Relaxed structures from a DFT study of these cases:
- a 2-atom Mo cluster on hydroxylated monoclinic HfO2(-111), with 2.3 terminal OH and 2.3 bridging OH per nm²
- a single Mo adatom on hydroxylated monoclinic HfO2(-111), with 2.3 terminal OH and 2.3 bridging OH per nm²
- a 3-atom Mo cluster on hydroxylated monoclinic HfO2(-111), with 2.3 terminal OH and 2.3 bridging OH per nm²
- a 4-atom Mo cluster on hydroxylated monoclinic HfO2(-111), with 2.3 terminal OH and 2.3 bridging OH per nm²
- a 5-atom Mo cluster on hydroxylated monoclinic HfO2(-111), with 2.3 terminal OH and 2.3 bridging OH per nm²
- a 6-atom Mo cluster on hydroxylated monoclinic HfO2(-111), with 2.3 terminal OH and 2.3 bridging OH per nm²

They can include metastable forms and reference structures, such as a clean host or a free molecule. Learned potentials proposed many of the starting structures, and made any amorphous part.

A slab (H12Hf36Mo5O78), relaxed in r2SCAN+rVV10 with the first 45 atoms held:
131
Lattice="11.8704 0 0 -4.9449 11.0328 0 0 0 29.8" pbc="T T F"
H 5.752 0.768 2.002
H 0.146 4.445 2.002
H 6.412 8.123 2.002
O 6.536 0.736 2.554
O 0.931 4.414 2.554
O 7.197 8.091 2.554
H 7.313 2.318 2.788
H 1.708 5.995 2.788
H -3.897 9.673 2.788
O 7.826 3.063 3.194
O 2.221 6.74 3.194
O -3.384 10.418 3.194
O 10.59 0.437 3.717
O 4.985 4.115 3.717
O -0.62 7.792 3.717
O 4.18 0.523 3.891
O -1.425 4.201 3.891
O 4.84 7.878 3.891
O 1.743 1.993 4.308
Hf 9.5 2.306 4.263
O 8.008 5.67 4.308
Hf 3.895 5.984 4.263
O 2.403 9.348 4.308
Hf -1.71 9.662 4.263
Hf 6.26 0.164 4.484
O 8.253 0.694 4.527
Hf 3.756 2.563 4.467
Hf 0.655 3.842 4.484
O 2.648 4.372 4.527
Hf -1.849 6.241 4.467
Hf 6.92 7.519 4.484
O -2.957 8.05 4.527
Hf 4.416 9.918 4.467
Hf 0.508 0.409 4.787
Hf 6.773 4.087 4.787
Hf 1.168 7.764 4.787
O 5.818 2.115 5.187
O 0.212 5.793 5.187
O 6.478 9.47 5.187
O -0.556 2.245 5.378
O 5.71 5.923 5.378
O 0.105 9.6 5.378
O 8.502 3.201 5.728
O 2.897 6.879 5.728
O -2.708 10.556 5.728
O 3.71 2.777 6.43
O -1.896 6.457 6.43
O 4.354 10.141 6.431
O 6.628 0.157 6.807
O 1.01 3.83 6.8
O 7.279 7.516 6.787
O 6.47 3.971 6.95
O 0.863 7.657 6.938
O 0.204 0.309 6.955
Hf 5.5 1.973 7.284
Hf -0.105 5.659 7.293
Hf 6.132 9.344 7.313
Hf 5.999 5.965 7.545
O 4.874 7.752 7.544
Hf 0.397 9.643 7.547
O 4.223 0.412 7.575
Hf -0.275 2.288 7.609
O -1.381 4.094 7.59
O 9.627 1.682 7.735
Hf 8.528 3.51 7.747
O 4.03 5.345 7.713
Hf 2.913 7.175 7.747
O -1.578 9.044 7.697
Hf -2.697 10.866 7.739
Hf 8.396 0.083 8.031
Hf 2.756 3.79 7.977
Hf -2.846 7.48 7.962
O 1.781 1.807 8.349
O 8.043 5.495 8.317
O 2.408 9.142 8.356
O 7.237 1.96 8.539
O 1.631 5.64 8.516
O -3.97 9.323 8.513
O -1.063 6.662 8.844
O 4.515 2.907 8.855
O 5.15 10.239 8.861
O -0.254 2.589 9.64
O 6.016 6.303 9.565
O 0.397 9.977 9.59
O 8.833 3.611 9.911
O 3.245 7.227 9.901
O -2.389 10.89 9.907
O 2.439 3.688 10.081
O -3.177 7.363 10.07
O 3.047 10.989 10.154
Hf 1.473 1.71 10.487
Hf 7.757 5.395 10.454
Hf 2.142 9.038 10.502
Hf 7.577 2.023 10.684
O 6.445 3.843 10.739
Hf -3.6 9.307 10.724
Hf 4.477 3.232 10.798
O 0.015 5.107 10.836
Hf 2.006 5.636 10.782
Hf -1.098 6.906 10.799
O 6.285 8.733 10.818
O 0.909 7.467 10.94
O 0.265 0.122 11.002
O 5.653 1.43 10.989
Hf 5.147 10.581 10.963
Hf 5.02 7.148 11.079
Hf -0.597 10.844 11.065
O 9.634 1.614 11.198
Hf -1.282 3.563 11.198
O 4.072 5.251 11.404
O -1.551 8.932 11.386
O 3.273 1.657 11.546
O -2.352 5.418 11.572
O 3.799 8.847 11.765
O 6.691 6.299 12.125
O 1.033 9.98 12.144
O 0.623 2.773 12.155
H 1.135 3.603 12.446
O 7.768 2.555 12.699
O 1.769 5.029 12.736
H 7.184 6.929 12.671
H 1.597 10.508 12.734
O -3.743 9.104 12.835
H 7.246 3.149 13.239
H 2.586 4.987 13.241
Mo 9.434 1.367 13.317
H -2.9 8.951 13.272
Mo 4.48 10.011 13.548
Mo 6.742 10.591 13.562
Mo -0.393 2.08 14.088
Mo 10.918 0.263 15.541

A slab (H12Hf36Mo5O78), relaxed in r2SCAN+rVV10 with the first 45 atoms held:
131
Lattice="11.8704 0 0 -4.9449 11.0328 0 0 0 29.8" pbc="T T F"
H 5.752 0.768 2.002
H 0.146 4.445 2.002
H 6.412 8.123 2.002
O 6.536 0.736 2.554
O 0.931 4.414 2.554
O 7.197 8.091 2.554
H 7.313 2.318 2.788
H 1.708 5.995 2.788
H -3.897 9.673 2.788
O 7.826 3.063 3.194
O 2.221 6.74 3.194
O -3.384 10.418 3.194
O 10.59 0.437 3.717
O 4.985 4.115 3.717
O -0.62 7.792 3.717
O 4.18 0.523 3.891
O -1.425 4.201 3.891
O 4.84 7.878 3.891
O 1.743 1.993 4.308
Hf 9.5 2.306 4.263
O 8.008 5.67 4.308
Hf 3.895 5.984 4.263
O 2.403 9.348 4.308
Hf -1.71 9.662 4.263
Hf 6.26 0.164 4.484
O 8.253 0.694 4.527
Hf 3.756 2.563 4.467
Hf 0.655 3.842 4.484
O 2.648 4.372 4.527
Hf -1.849 6.241 4.467
Hf 6.92 7.519 4.484
O -2.957 8.05 4.527
Hf 4.416 9.918 4.467
Hf 0.508 0.409 4.787
Hf 6.773 4.087 4.787
Hf 1.168 7.764 4.787
O 5.818 2.115 5.187
O 0.212 5.793 5.187
O 6.478 9.47 5.187
O -0.556 2.245 5.378
O 5.71 5.923 5.378
O 0.105 9.6 5.378
O 8.502 3.201 5.728
O 2.897 6.879 5.728
O -2.708 10.556 5.728
O 3.702 2.764 6.429
O -1.9 6.45 6.434
O 4.352 10.139 6.434
O 6.619 0.139 6.798
O 1.01 3.833 6.792
O 7.279 7.511 6.795
O 0.208 0.306 6.948
O 6.47 3.976 6.943
O 0.865 7.656 6.939
Hf 5.507 1.969 7.292
Hf -0.111 5.656 7.294
Hf 6.125 9.35 7.318
Hf 6.001 5.959 7.544
Hf 0.396 9.637 7.548
O 4.227 0.41 7.615
Hf -0.271 2.286 7.581
O -1.38 4.093 7.608
O 4.878 7.757 7.568
O 9.64 1.68 7.718
O 4.023 5.356 7.688
Hf 2.913 7.18 7.744
O -1.588 9.038 7.677
Hf -2.695 10.856 7.736
Hf 8.517 3.488 7.752
Hf 8.386 0.1 8.035
Hf 2.763 3.796 7.969
Hf -2.849 7.474 7.971
O 1.776 1.799 8.348
O 8.047 5.475 8.339
O 2.415 9.15 8.363
O 7.248 1.947 8.49
O 1.631 5.638 8.516
O -3.972 9.321 8.523
O 4.529 2.97 8.836
O -1.056 6.679 8.849
O 5.168 10.281 8.863
O -0.255 2.584 9.619
O 6.008 6.256 9.569
O 0.369 9.882 9.599
O 8.829 3.567 9.942
O 3.227 7.221 9.892
O -2.397 10.885 9.908
O 2.436 3.675 10.074
O -3.181 7.352 10.081
O 3.074 10.986 10.165
Hf 1.488 1.704 10.475
Hf 7.751 5.369 10.475
Hf 2.134 9.032 10.501
Hf -3.612 9.299 10.734
O 5.59 1.392 10.772
Hf 7.562 1.984 10.813
Hf 4.486 3.219 10.791
O 6.461 3.819 10.836
O 0.008 5.096 10.782
Hf 2.003 5.63 10.768
Hf -1.104 6.908 10.806
O 6.272 8.735 10.792
O 0.284 0.126 11.033
O 0.91 7.457 10.997
Hf 5.162 10.586 10.962
Hf -0.604 10.841 11.046
Hf -1.273 3.543 11.125
Hf 5.017 7.129 11.069
O 9.71 1.614 11.32
O 4.053 5.252 11.399
O -1.584 8.925 11.417
O 3.261 1.664 11.567
O -2.339 5.398 11.574
O 3.809 8.799 11.754
O 0.548 2.769 12.132
O 6.693 6.324 12.116
O 1.051 10.046 12.134
H 1.077 3.604 12.422
H 1.58 10.682 12.647
O 7.51 1.955 12.744
O 1.732 4.963 12.71
H 7.182 6.951 12.667
O -3.825 9.092 12.855
H 2.545 4.903 13.219
H -2.977 8.978 13.298
Mo 9.223 1.228 13.424
Mo 4.422 9.942 13.502
Mo 6.629 10.547 13.599
Mo -0.283 1.989 14.112
H 8.637 1.22 15.206
Mo 10.443 0.728 15.535

A slab (H12Hf36Mo5O78), relaxed in PBEsol with the first 45 atoms held:
131
Lattice="11.8704 0 0 -4.9449 11.0328 0 0 0 29.8" pbc="T T F"
H 5.752 0.768 2.002
H 0.146 4.445 2.002
H 6.412 8.123 2.002
O 6.536 0.736 2.554
O 0.931 4.414 2.554
O 7.197 8.091 2.554
H 7.313 2.318 2.788
H 1.708 5.995 2.788
H -3.897 9.673 2.788
O 7.826 3.063 3.194
O 2.221 6.74 3.194
O -3.384 10.418 3.194
O 10.59 0.437 3.717
O 4.985 4.115 3.717
O -0.62 7.792 3.717
O 4.18 0.523 3.891
O -1.425 4.201 3.891
O 4.84 7.878 3.891
O 1.743 1.993 4.308
Hf 9.5 2.306 4.263
O 8.008 5.67 4.308
Hf 3.895 5.984 4.263
O 2.403 9.348 4.308
Hf -1.71 9.662 4.263
Hf 6.26 0.164 4.484
O 8.253 0.694 4.527
Hf 3.756 2.563 4.467
Hf 0.655 3.842 4.484
O 2.648 4.372 4.527
Hf -1.849 6.241 4.467
Hf 6.92 7.519 4.484
O -2.957 8.05 4.527
Hf 4.416 9.918 4.467
Hf 0.508 0.409 4.787
Hf 6.773 4.087 4.787
Hf 1.168 7.764 4.787
O 5.818 2.115 5.187
O 0.212 5.793 5.187
O 6.478 9.47 5.187
O -0.556 2.245 5.378
O 5.71 5.923 5.378
O 0.105 9.6 5.378
O 8.502 3.201 5.728
O 2.897 6.879 5.728
O -2.708 10.556 5.728
O 3.703 2.769 6.433
O -1.918 6.446 6.43
O 4.37 10.12 6.43
O 6.609 0.172 6.8
O 1.006 3.823 6.795
O 7.284 7.515 6.806
O 0.212 0.294 6.942
O 6.47 3.971 6.933
O 0.866 7.662 6.951
Hf 5.484 1.979 7.285
Hf -0.128 5.664 7.301
Hf 6.163 9.323 7.284
Hf 5.996 5.961 7.535
O 4.215 0.421 7.59
Hf -0.267 2.276 7.556
O -1.383 4.074 7.595
O 4.888 7.769 7.604
Hf 0.39 9.65 7.617
O 9.613 1.681 7.676
Hf 8.52 3.502 7.738
O 4.02 5.361 7.671
Hf 2.899 7.186 7.743
O -1.582 9.043 7.724
Hf -2.685 10.86 7.757
Hf 8.362 0.11 7.968
Hf 2.757 3.8 7.973
Hf -2.815 7.45 8.026
O 1.764 1.805 8.349
O 8.006 5.465 8.346
O 2.446 9.167 8.329
O 7.225 1.964 8.541
O 1.639 5.63 8.498
O -3.963 9.314 8.544
O -1.094 6.61 8.832
O 5.215 10.358 8.824
O 4.552 2.997 8.851
O -0.31 2.47 9.602
O 5.943 6.167 9.583
O 0.419 9.983 9.623
O 8.812 3.54 9.9
O 3.225 7.202 9.893
O -2.413 10.945 9.958
O 8.054 0.007 10.067
O 2.41 3.676 10.063
O -3.223 7.277 10.127
Hf 1.474 1.682 10.501
Hf 7.701 5.366 10.478
Hf 2.086 9.068 10.489
Hf 7.584 1.966 10.692
O -0.016 4.99 10.717
Hf 1.974 5.626 10.716
O 6.242 8.744 10.691
Hf -3.637 9.335 10.714
Hf 4.482 3.249 10.809
O 0.909 7.433 10.802
Hf 5.135 10.551 10.777
O 5.611 1.453 10.89
Hf -1.105 6.806 10.908
O 0.215 0.083 11.047
O 6.51 3.785 11.027
Hf 4.984 7.163 11.027
Hf -1.261 3.418 11.1
O -1.558 8.886 11.131
Hf -0.628 10.915 11.286
O 3.98 5.264 11.448
O 9.592 1.567 11.462
O 3.245 1.783 11.569
O 3.941 9.023 11.56
O 9.444 5.167 11.693
O 0.433 2.669 12.133
O 6.664 6.407 12.1
O 1.239 10.053 12.111
H 7.188 7.181 12.472
H 0.906 3.419 12.573
H 6.875 0.361 12.684
O -3.873 8.687 12.73
O 7.376 1.255 12.785
O 1.586 5.295 12.791
H 8.282 1.068 13.098
Mo -1.672 8.496 13.143
H 2.419 5.255 13.298
H 7.632 9.306 13.384
Mo -2.018 5.956 13.62
Mo -0.027 6.603 13.613
Mo 0.414 9.482 13.881
Mo -1.229 10.769 14.156

A slab (H12Hf36Mo5O78), relaxed in rev-vdW-DF2 with the first 45 atoms held:
131
Lattice="11.8704 0 0 -4.9449 11.0328 0 0 0 29.8" pbc="T T F"
H 5.752 0.768 2.002
H 0.146 4.445 2.002
H 6.412 8.123 2.002
O 6.536 0.736 2.554
O 0.931 4.414 2.554
O 7.197 8.091 2.554
H 7.313 2.318 2.788
H 1.708 5.995 2.788
H -3.897 9.673 2.788
O 7.826 3.063 3.194
O 2.221 6.74 3.194
O -3.384 10.418 3.194
O 10.59 0.437 3.717
O 4.985 4.115 3.717
O -0.62 7.792 3.717
O 4.18 0.523 3.891
O -1.425 4.201 3.891
O 4.84 7.878 3.891
O 1.743 1.993 4.308
Hf 9.5 2.306 4.263
O 8.008 5.67 4.308
Hf 3.895 5.984 4.263
O 2.403 9.348 4.308
Hf -1.71 9.662 4.263
Hf 6.26 0.164 4.484
O 8.253 0.694 4.527
Hf 3.756 2.563 4.467
Hf 0.655 3.842 4.484
O 2.648 4.372 4.527
Hf -1.849 6.241 4.467
Hf 6.92 7.519 4.484
O -2.957 8.05 4.527
Hf 4.416 9.918 4.467
Hf 0.508 0.409 4.787
Hf 6.773 4.087 4.787
Hf 1.168 7.764 4.787
O 5.818 2.115 5.187
O 0.212 5.793 5.187
O 6.478 9.47 5.187
O -0.556 2.245 5.378
O 5.71 5.923 5.378
O 0.105 9.6 5.378
O 8.502 3.201 5.728
O 2.897 6.879 5.728
O -2.708 10.556 5.728
O 3.695 2.761 6.446
O -1.921 6.445 6.449
O 4.361 10.116 6.446
O 6.611 0.155 6.814
O 1.01 3.824 6.807
O 7.287 7.511 6.825
O 6.466 3.969 6.949
O 0.21 0.289 6.96
O 0.864 7.658 6.97
Hf 5.492 1.978 7.309
Hf -0.13 5.664 7.326
Hf 6.158 9.328 7.308
O 4.217 0.416 7.636
Hf -0.266 2.275 7.576
O -1.385 4.074 7.629
Hf 5.997 5.955 7.563
O 4.887 7.766 7.638
Hf 0.387 9.643 7.647
O 9.619 1.673 7.682
O 4.015 5.352 7.673
O -1.586 9.033 7.736
Hf 8.51 3.486 7.763
Hf 2.899 7.17 7.754
Hf -2.689 10.851 7.77
Hf 8.359 0.115 8.004
Hf 2.754 3.788 8.002
Hf -2.82 7.438 8.06
O 1.769 1.796 8.379
O 8.012 5.457 8.382
O 2.449 9.154 8.367
O 1.632 5.626 8.541
O 7.225 1.953 8.557
O -3.967 9.308 8.58
O 4.556 3.001 8.886
O -1.084 6.611 8.886
O 5.219 10.361 8.869
O -0.301 2.479 9.633
O 5.938 6.145 9.626
O 0.406 9.934 9.68
O 3.226 7.191 9.926
O 8.809 3.521 9.95
O -2.406 10.932 9.998
O 2.408 3.666 10.111
O 3.096 11.019 10.116
O -3.222 7.265 10.183
Hf 1.468 1.676 10.546
Hf 7.704 5.338 10.529
Hf 2.117 9.036 10.503
O 6.239 8.721 10.73
Hf 7.58 1.931 10.836
O -0.015 4.99 10.785
Hf 1.972 5.614 10.786
Hf -3.647 9.314 10.773
Hf 5.131 10.546 10.838
O 5.585 1.413 10.88
Hf 4.485 3.235 10.857
O 0.914 7.44 10.906
Hf -1.106 6.806 10.977
O 0.219 0.073 11.089
Hf -1.269 3.402 11.145
O 6.499 3.771 11.091
Hf 4.983 7.141 11.089
O -1.56 8.878 11.232
Hf -0.66 10.91 11.312
O 9.646 1.54 11.486
O 3.979 5.252 11.514
O 3.231 1.77 11.646
O 3.933 8.997 11.631
O 9.441 5.163 11.76
O 0.431 2.647 12.2
O 6.661 6.378 12.176
O 1.288 10.083 12.21
H 1.8 10.959 12.505
H 7.178 7.129 12.574
H 0.911 3.367 12.668
O 7.348 1.267 12.791
O -3.887 8.747 12.811
O 1.597 5.322 12.879
H 8.183 1.211 13.286
Mo -1.673 8.522 13.276
H 2.423 5.271 13.394
H 7.593 9.377 13.44
Mo -2.037 5.943 13.724
Mo -0.05 6.599 13.762
Mo 0.337 9.572 14.085
Mo -1.305 10.872 14.232

A slab (H12Hf36Mo5O78), relaxed in PBEsol with the first 45 atoms held:
131
Lattice="11.8704 0 0 -4.9449 11.0328 0 0 0 29.8" pbc="T T F"
H 5.752 0.768 2.002
H 0.146 4.445 2.002
H 6.412 8.123 2.002
O 6.536 0.736 2.554
O 0.931 4.414 2.554
O 7.197 8.091 2.554
H 7.313 2.318 2.788
H 1.708 5.995 2.788
H -3.897 9.673 2.788
O 7.826 3.063 3.194
O 2.221 6.74 3.194
O -3.384 10.418 3.194
O 10.59 0.437 3.717
O 4.985 4.115 3.717
O -0.62 7.792 3.717
O 4.18 0.523 3.891
O -1.425 4.201 3.891
O 4.84 7.878 3.891
O 1.743 1.993 4.308
Hf 9.5 2.306 4.263
O 8.008 5.67 4.308
Hf 3.895 5.984 4.263
O 2.403 9.348 4.308
Hf -1.71 9.662 4.263
Hf 6.26 0.164 4.484
O 8.253 0.694 4.527
Hf 3.756 2.563 4.467
Hf 0.655 3.842 4.484
O 2.648 4.372 4.527
Hf -1.849 6.241 4.467
Hf 6.92 7.519 4.484
O -2.957 8.05 4.527
Hf 4.416 9.918 4.467
Hf 0.508 0.409 4.787
Hf 6.773 4.087 4.787
Hf 1.168 7.764 4.787
O 5.818 2.115 5.187
O 0.212 5.793 5.187
O 6.478 9.47 5.187
O -0.556 2.245 5.378
O 5.71 5.923 5.378
O 0.105 9.6 5.378
O 8.502 3.201 5.728
O 2.897 6.879 5.728
O -2.708 10.556 5.728
O 3.712 2.78 6.43
O -1.894 6.461 6.43
O 4.355 10.146 6.428
O 6.628 0.16 6.808
O 1.01 3.835 6.801
O 7.279 7.518 6.789
O 6.474 3.973 6.946
O 0.866 7.657 6.935
O 0.208 0.311 6.954
Hf 5.501 1.971 7.279
Hf -0.106 5.656 7.286
Hf 6.13 9.34 7.304
Hf 6.001 5.968 7.546
O 4.871 7.75 7.536
Hf 0.4 9.648 7.546
O 4.221 0.413 7.573
Hf -0.271 2.293 7.609
O -1.383 4.095 7.583
O 9.63 1.685 7.741
Hf 8.524 3.509 7.747
O 4.03 5.35 7.715
Hf 2.91 7.177 7.746
O -1.576 9.049 7.702
Hf -2.702 10.868 7.741
Hf 8.398 0.089 8.034
Hf 2.758 3.794 7.979
Hf -2.844 7.486 7.965
O 8.04 5.498 8.319
O 1.779 1.811 8.352
O 2.403 9.145 8.356
O 7.236 1.963 8.538
O 1.631 5.64 8.521
O -3.97 9.323 8.512
O 4.521 2.915 8.849
O -1.062 6.66 8.84
O 5.142 10.227 8.849
O -0.255 2.604 9.639
O 6.01 6.3 9.567
O 0.394 9.979 9.59
O 8.827 3.614 9.912
O 3.246 7.234 9.899
O -2.392 10.894 9.911
O 2.443 3.691 10.076
O -3.172 7.365 10.068
O 3.044 10.992 10.152
Hf 1.468 1.718 10.495
Hf 7.754 5.398 10.452
Hf 2.143 9.041 10.5
Hf 7.579 2.03 10.686
Hf -3.597 9.311 10.717
Hf 4.476 3.231 10.791
O 6.447 3.848 10.77
O 0.02 5.118 10.849
Hf 2.011 5.643 10.766
Hf -1.099 6.906 10.794
O 6.285 8.735 10.811
O 0.908 7.468 10.945
Hf 5.143 10.579 10.944
O 0.263 0.122 11.006
O 5.651 1.436 10.984
Hf 5.021 7.152 11.086
Hf -0.594 10.847 11.065
O 9.639 1.618 11.183
Hf -1.276 3.568 11.196
O 4.065 5.256 11.411
O -1.559 8.937 11.397
O 3.277 1.663 11.54
O -2.347 5.418 11.566
O 3.79 8.843 11.782
O 6.702 6.321 12.12
O 1.036 9.988 12.138
O 0.618 2.784 12.155
H 1.153 3.664 12.454
H 7.196 7.007 12.622
O 7.772 2.521 12.711
O 1.772 4.946 12.711
H 1.625 10.514 12.727
O -3.766 9.06 12.829
H 2.621 4.872 13.178
Mo 9.441 1.348 13.269
H 7.291 3.156 13.259
H -2.9 8.923 13.252
Mo 4.472 9.992 13.499
Mo 6.746 10.573 13.502
Mo -0.389 2.05 14.027
Mo 10.917 0.252 15.471

A slab (H12Hf36Mo5O78), relaxed in rev-vdW-DF2 with the first 45 atoms held:
131
Lattice="11.8704 0 0 -4.9449 11.0328 0 0 0 29.8" pbc="T T F"
H 5.752 0.768 2.002
H 0.146 4.445 2.002
H 6.412 8.123 2.002
O 6.536 0.736 2.554
O 0.931 4.414 2.554
O 7.197 8.091 2.554
H 7.313 2.318 2.788
H 1.708 5.995 2.788
H -3.897 9.673 2.788
O 7.826 3.063 3.194
O 2.221 6.74 3.194
O -3.384 10.418 3.194
O 10.59 0.437 3.717
O 4.985 4.115 3.717
O -0.62 7.792 3.717
O 4.18 0.523 3.891
O -1.425 4.201 3.891
O 4.84 7.878 3.891
O 1.743 1.993 4.308
Hf 9.5 2.306 4.263
O 8.008 5.67 4.308
Hf 3.895 5.984 4.263
O 2.403 9.348 4.308
Hf -1.71 9.662 4.263
Hf 6.26 0.164 4.484
O 8.253 0.694 4.527
Hf 3.756 2.563 4.467
Hf 0.655 3.842 4.484
O 2.648 4.372 4.527
Hf -1.849 6.241 4.467
Hf 6.92 7.519 4.484
O -2.957 8.05 4.527
Hf 4.416 9.918 4.467
Hf 0.508 0.409 4.787
Hf 6.773 4.087 4.787
Hf 1.168 7.764 4.787
O 5.818 2.115 5.187
O 0.212 5.793 5.187
O 6.478 9.47 5.187
O -0.556 2.245 5.378
O 5.71 5.923 5.378
O 0.105 9.6 5.378
O 8.502 3.201 5.728
O 2.897 6.879 5.728
O -2.708 10.556 5.728
O 3.707 2.778 6.445
O -1.9 6.457 6.444
O 4.35 10.143 6.446
O 6.632 0.158 6.825
O 1.013 3.83 6.816
O 7.283 7.517 6.804
O 0.204 0.305 6.973
O 6.47 3.967 6.967
O 0.862 7.654 6.954
Hf 5.499 1.973 7.301
Hf -0.105 5.658 7.308
Hf 6.131 9.343 7.329
O 4.218 0.41 7.596
Hf -0.272 2.287 7.637
O -1.385 4.093 7.612
Hf 6.001 5.965 7.572
O 4.869 7.748 7.563
Hf 0.399 9.644 7.572
O 4.03 5.339 7.731
O -1.579 9.04 7.715
O 9.626 1.676 7.754
Hf 8.522 3.502 7.766
Hf 2.908 7.168 7.767
Hf -2.704 10.859 7.759
Hf 2.754 3.784 8.012
Hf -2.847 7.475 7.996
Hf 8.397 0.075 8.067
O 1.779 1.804 8.384
O 8.041 5.49 8.35
O 2.406 9.138 8.39
O 7.231 1.953 8.581
O 1.626 5.632 8.554
O -3.976 9.316 8.555
O 4.518 2.9 8.895
O -1.059 6.654 8.882
O 5.151 10.225 8.897
O 6.008 6.295 9.606
O 0.388 9.97 9.631
O -0.265 2.581 9.681
O 8.839 3.604 9.949
O 3.248 7.22 9.938
O -2.39 10.885 9.948
O 2.434 3.68 10.13
O -3.177 7.355 10.117
O 3.048 10.981 10.208
Hf 1.467 1.703 10.538
Hf 7.755 5.388 10.501
Hf 2.142 9.029 10.548
Hf 7.58 2.019 10.738
O 6.444 3.837 10.8
Hf 2.008 5.631 10.843
Hf -1.102 6.896 10.85
Hf -3.601 9.301 10.781
Hf 4.472 3.218 10.85
O 0.016 5.095 10.888
O 6.283 8.724 10.875
O 5.653 1.421 11.047
O 0.904 7.46 10.998
Hf 5.143 10.568 11.019
O 0.261 0.116 11.075
Hf 5.017 7.135 11.146
Hf -0.598 10.832 11.129
O 9.639 1.606 11.272
Hf -1.284 3.556 11.261
O 4.069 5.238 11.474
O -1.559 8.924 11.458
O 3.266 1.646 11.619
O -2.355 5.407 11.643
O 3.785 8.822 11.842
O 0.609 2.758 12.228
O 6.7 6.29 12.191
O 1.035 9.968 12.211
H 1.129 3.596 12.529
H 7.199 6.939 12.729
O 7.772 2.548 12.77
O 1.76 5.023 12.808
H 1.608 10.491 12.816
O -3.759 9.059 12.909
H 7.244 3.15 13.314
H 2.584 4.983 13.322
H -2.902 8.916 13.347
Mo 9.427 1.345 13.388
Mo 4.458 9.972 13.597
Mo 6.737 10.562 13.639
Mo -0.412 2.048 14.182
Mo 10.891 0.224 15.62

A slab (H12Hf36Mo6O78), relaxed in r2SCAN+rVV10 with the first 45 atoms held:
132
Lattice="11.8704 0 0 -4.9449 11.0328 0 0 0 29.8" pbc="T T F"
H 5.752 0.768 2.002
H 0.146 4.445 2.002
H 6.412 8.123 2.002
O 6.536 0.736 2.554
O 0.931 4.414 2.554
O 7.197 8.091 2.554
H 7.313 2.318 2.788
H 1.708 5.995 2.788
H -3.897 9.673 2.788
O 7.826 3.063 3.194
O 2.221 6.74 3.194
O -3.384 10.418 3.194
O 10.59 0.437 3.717
O 4.985 4.115 3.717
O -0.62 7.792 3.717
O 4.18 0.523 3.891
O -1.425 4.201 3.891
O 4.84 7.878 3.891
O 1.743 1.993 4.308
Hf 9.5 2.306 4.263
O 8.008 5.67 4.308
Hf 3.895 5.984 4.263
O 2.403 9.348 4.308
Hf -1.71 9.662 4.263
Hf 6.26 0.164 4.484
O 8.253 0.694 4.527
Hf 3.756 2.563 4.467
Hf 0.655 3.842 4.484
O 2.648 4.372 4.527
Hf -1.849 6.241 4.467
Hf 6.92 7.519 4.484
O -2.957 8.05 4.527
Hf 4.416 9.918 4.467
Hf 0.508 0.409 4.787
Hf 6.773 4.087 4.787
Hf 1.168 7.764 4.787
O 5.818 2.115 5.187
O 0.212 5.793 5.187
O 6.478 9.47 5.187
O -0.556 2.245 5.378
O 5.71 5.923 5.378
O 0.105 9.6 5.378
O 8.502 3.201 5.728
O 2.897 6.879 5.728
O -2.708 10.556 5.728
O 3.718 2.776 6.436
O -1.899 6.465 6.431
O 4.347 10.133 6.43
O 6.627 0.157 6.807
O 1.013 3.83 6.785
O 7.273 7.517 6.793
O 0.208 0.306 6.944
O 0.861 7.655 6.939
O 6.473 3.968 6.955
Hf 5.509 1.971 7.298
Hf -0.113 5.659 7.293
Hf 6.123 9.351 7.315
Hf 0.395 9.642 7.544
O 4.226 0.411 7.589
Hf -0.273 2.288 7.556
O -1.394 4.102 7.578
Hf 5.997 5.967 7.555
O 4.874 7.754 7.58
O 9.627 1.693 7.708
Hf 8.51 3.5 7.747
O 4.029 5.341 7.698
O -1.581 9.04 7.689
Hf -2.694 10.852 7.741
Hf 2.909 7.165 7.752
Hf 8.396 0.101 8.032
Hf 2.759 3.79 7.977
Hf -2.854 7.482 7.972
O 1.794 1.795 8.328
O 8.035 5.496 8.328
O 2.402 9.136 8.36
O 1.627 5.626 8.506
O -3.976 9.32 8.527
O 7.241 1.948 8.571
O -1.072 6.673 8.85
O 5.172 10.3 8.839
O 4.539 2.919 8.875
O -0.191 2.682 9.554
O 5.989 6.255 9.588
O 0.375 9.954 9.599
O 8.813 3.597 9.9
O 3.217 7.189 9.909
O -2.379 10.886 9.91
O 2.445 3.675 10.08
O -3.188 7.375 10.084
O 3.058 10.98 10.15
Hf 1.502 1.705 10.444
Hf 7.735 5.389 10.467
Hf 2.107 9.007 10.486
Hf 7.648 1.963 10.803
Hf 4.511 3.222 10.822
O -0.002 5.105 10.77
Hf 1.993 5.6 10.804
Hf -1.12 6.917 10.806
O 6.245 8.733 10.817
Hf -3.649 9.32 10.751
O 0.242 0.149 10.881
O 6.493 3.806 10.866
Hf -1.282 3.555 11.023
O 0.888 7.449 10.969
Hf 5.084 10.54 10.956
O 5.682 1.411 11.051
O 9.79 1.623 11.107
Hf 4.997 7.125 11.114
Hf -0.599 10.836 11.086
O 4.065 5.227 11.432
O -1.596 8.951 11.438
O 3.267 1.664 11.542
O -2.346 5.399 11.561
O 3.777 8.823 11.717
O 0.409 2.662 12.124
O 6.709 6.309 12.124
O 1.029 9.951 12.143
H 0.91 3.397 12.58
H 7.203 6.988 12.615
O 1.693 4.947 12.716
H 1.606 10.491 12.717
O 7.875 2.544 12.827
O -3.846 8.859 12.859
Mo 11.066 0.942 13.04
H 7.366 3.287 13.167
H -2.943 8.833 13.205
H 2.461 4.939 13.295
Mo 4.297 9.861 13.611
Mo 8.994 1.183 14.048
Mo 6.599 9.859 14.157
Mo 11.241 0.667 15.666
Mo 4.514 10.472 15.973
